Relaxed structures: β-Al0.25Ga1.75O3/β-Al1.5Ga0.5O3 on β-AlGaO3(010)

Each layer is strained to the substrate's lattice, and an alloy is one ordered cell. In a superlattice, the layers' middles were held while the interfaces relaxed.

A superlattice of the two layers (Al25Ga31O84), relaxed in r2SCAN:
140
Lattice="5.714 0 0 -2.8961 11.6772 0 0 0 20.8598" pbc="T T T"
Ga 4.287 1.066 0.006
Al 2.913 3.963 0.039
O 2.787 5.81 0.036
O 0.025 5.857 0.047
Al -0.095 7.722 0.019
Al -1.46 10.622 0.004
O 4.239 0.06 1.535
Ga 1.341 1.855 1.509
O 1.583 3.837 1.528
O 4.074 3.911 1.536
Ga -0.029 4.775 1.528
Ga 2.833 6.866 1.529
O -1.292 7.771 1.474
O 1.257 7.857 1.466
Ga 1.501 9.825 1.501
O -1.423 11.605 1.471
Ga 4.28 1.081 3.049
O 0.156 1.964 3.035
O 2.723 2.074 3.039
Al 2.924 3.975 3.041
O 2.802 5.822 3.037
Ga -0.135 7.695 3.032
O 0.113 9.657 3.043
O 2.683 9.733 3.035
Ga -1.453 10.64 3.032
O 0.018 5.789 3.052
O 4.251 0.055 4.563
Ga 1.345 1.891 4.563
O 1.592 3.848 4.563
O 4.063 3.917 4.563
Ga -0.031 4.749 4.563
Ga 2.822 6.836 4.563
O -1.322 7.761 4.563
O 1.263 7.834 4.563
Ga 1.495 9.808 4.563
O -1.417 11.66 4.563
Ga 4.283 1.076 6.084
O 0.148 1.984 6.084
O 2.729 2.079 6.084
Al 2.929 3.976 6.084
O 0.014 5.772 6.084
O 2.8 5.813 6.084
Ga -0.128 7.679 6.084
O 0.112 9.656 6.084
O 2.683 9.741 6.084
Ga -1.452 10.636 6.084
O 4.259 0.068 7.611
Ga 1.338 1.883 7.618
O 1.588 3.84 7.609
O 4.064 3.901 7.604
Ga -0.036 4.749 7.599
Ga 2.819 6.842 7.599
O -1.324 7.765 7.604
O 1.263 7.842 7.607
Ga 1.496 9.819 7.607
O -1.412 11.661 7.6
Ga 4.292 1.09 9.134
Al 2.915 3.961 9.114
O 0.02 5.786 9.105
O 2.793 5.811 9.114
Ga -0.129 7.697 9.126
O 0.115 9.671 9.118
O 2.688 9.753 9.127
Ga -1.449 10.66 9.135
O 0.191 1.936 9.179
O 2.711 2.057 9.161
Al 1.368 1.854 10.647
O 1.565 3.775 10.629
O 4.07 3.908 10.603
Ga -0.024 4.753 10.615
Ga 2.832 6.866 10.613
Ga 1.497 9.848 10.645
O 4.242 0.089 10.664
O -1.296 7.773 10.667
O 1.258 7.862 10.674
O -1.411 11.66 10.67
Al 4.3 1.084 12.112
O 0.172 1.868 12.104
O 2.743 2.011 12.094
Al 2.908 3.942 12.089
O 2.781 5.795 12.095
O 0.025 5.853 12.082
Al -0.093 7.723 12.111
O 0.064 9.672 12.141
Al -1.455 10.643 12.115
O 2.692 9.832 12.162
O 4.234 0.08 13.558
Al 1.356 1.817 13.569
O 1.558 3.754 13.566
O 4.083 3.894 13.557
Ga -0.02 4.772 13.559
Ga 2.835 6.9 13.557
O -1.263 7.761 13.569
O 1.261 7.918 13.568
Al 1.46 9.872 13.576
O -1.404 11.624 13.572
Al 4.291 1.055 15.024
O 0.167 1.833 15.024
O 2.737 1.99 15.024
Al 2.902 3.933 15.024
O 2.782 5.804 15.024
O 0.036 5.873 15.024
Al -0.085 7.744 15.024
O 0.081 9.687 15.024
O 2.65 9.844 15.024
Al -1.473 10.622 15.024
O 4.23 0.072 16.483
Al 1.355 1.802 16.483
O 1.555 3.75 16.483
O 4.083 3.894 16.483
Ga -0.02 4.771 16.483
Ga 2.838 6.906 16.483
O -1.265 7.783 16.483
O 1.262 7.927 16.483
Al 1.463 9.875 16.483
O -1.412 11.605 16.483
Al 4.293 1.06 17.935
O 0.168 1.839 17.941
O 2.741 1.998 17.95
O 2.784 5.812 17.949
O 0.036 5.867 17.949
Al -0.09 7.734 17.944
O 0.076 9.679 17.945
O 2.656 9.834 17.937
Al 2.905 3.949 17.952
Al -1.473 10.628 17.951
O 4.224 0.03 19.358
Al 1.368 1.832 19.386
O 1.562 3.777 19.398
O 4.08 3.915 19.423
Ga -0.019 4.778 19.424
Ga 2.839 6.9 19.422
O -1.26 7.758 19.412
O 1.261 7.912 19.408
Al 1.46 9.846 19.39
O -1.412 11.625 19.414
O 0.176 1.929 20.83
O 0.063 9.663 20.844
O 2.679 9.828 20.823
O 2.712 2.052 20.851
